Relaxed surfaces of SiZn2S4 (I-4)

Miller indices refer to the conventional cell with roughly a = 5.2 Å, c = 10.6 Å. A slab's termination, or an adsorbate's site, needn't be the most stable one. Unless it was free, the lattice is the bulk crystal's, which may come from another functional.

A (110) slab (32 S, 8 Si and 16 Zn atoms), relaxed in r2SCAN:
56
Lattice="7.2911 0 0 0 10.5553 0 0 0 28.5222" pbc="T T F"
S 0.184 9.51 6.821
S 3.704 3.958 6.936
Zn 1.279 7.908 7.668
S 5.709 1.376 8.444
Si 0.026 0.059 8.646
S 1.782 1.359 8.639
Si 3.725 5.017 8.587
S 5.347 6.546 8.622
S 1.956 6.363 8.986
Zn 3.839 0.43 9.162
Zn 7.186 5.401 9.256
S 0.106 9.256 10.349
S 3.771 3.951 10.487
Zn 5.499 7.903 10.532
Zn 1.888 2.628 10.571
S 3.598 9.265 10.713
S 7.19 3.85 10.894
S 5.344 1.262 12.32
Zn 0.027 10.519 12.329
Zn 3.664 5.254 12.402
S 1.693 6.548 12.394
S 1.965 1.274 12.499
Si 0.002 5.246 12.531
S 5.614 6.579 12.491
Si 3.65 10.515 12.462
Zn 5.468 2.605 14.227
S 0.073 3.954 14.223
S 3.73 9.218 14.154
Zn 1.823 7.883 14.295
S 7.218 9.231 14.299
S 3.561 3.94 14.368
S 1.678 1.302 16.031
S 5.326 6.552 16.023
Si 7.289 10.523 15.992
S 5.599 1.27 16.129
Si 3.641 5.237 16.06
Zn 3.627 10.532 16.12
Zn 7.264 5.241 16.193
S 1.947 6.54 16.202
S 0.101 9.128 17.629
S 3.693 3.988 17.809
Zn 1.792 2.625 17.99
Zn 5.403 7.906 17.951
S 3.521 9.228 18.035
S 7.186 3.978 18.173
Zn 0.105 0.124 19.266
Zn 3.452 5.708 19.361
S 5.335 1.085 19.536
S 1.944 1.268 19.9
Si 7.265 5.336 19.876
S 5.509 6.636 19.884
Si 3.566 10.295 19.935
S 1.582 6.653 20.078
Zn 6.012 2.631 20.855
S 3.587 9.235 21.586
S 7.108 4.232 21.701

A (112) slab (24 S, 6 Si and 12 Zn atoms), relaxed in r2SCAN with the first 16 atoms held:
42
Lattice="6.4143 0 0 0 7.2911 0 0 0 31.8854" pbc="T T F"
S 2.384 0.085 12.917
S 5.586 5.338 12.969
S 5.49 1.953 13.108
S 2.236 3.561 13.131
Zn 0.199 0 13.781
Si 0.199 3.646 13.781
Zn 3.406 5.468 13.781
S 0.312 3.73 15.917
S 3.514 1.693 15.969
S 3.418 5.598 16.108
S 0.164 7.207 16.131
Si 4.541 0 16.781
Zn 1.334 1.823 16.781
Zn 4.541 3.646 16.781
S 4.654 0.085 18.916
S 1.442 5.338 18.968
S 3.45 2.056 6.813
S 0.015 3.641 6.914
S 3.432 5.423 6.938
Si 4.5 3.644 7.716
Zn 3.871 0.188 7.911
Zn 1.424 4.989 7.916
S 1.26 1.667 9.93
S 4.488 3.75 9.891
S 1.154 5.579 10.117
S 4.313 7.214 10.152
Zn 5.491 1.866 10.765
Zn 2.322 3.611 10.775
Si 2.275 7.281 10.793
S 1.31 1.965 19.134
S 4.498 3.535 19.126
Zn 5.666 5.455 19.725
Zn 2.45 0.012 19.774
Si 2.464 3.648 19.798
S 2.681 3.688 21.938
S 5.641 5.671 21.992
S 2.516 7.2 22.097
Zn 3.823 1.736 22.467
Si 0.532 7.03 23.034
Zn 0.62 4.1 23.108
S 5.983 1.742 23.186
S 0.88 5.831 24.711
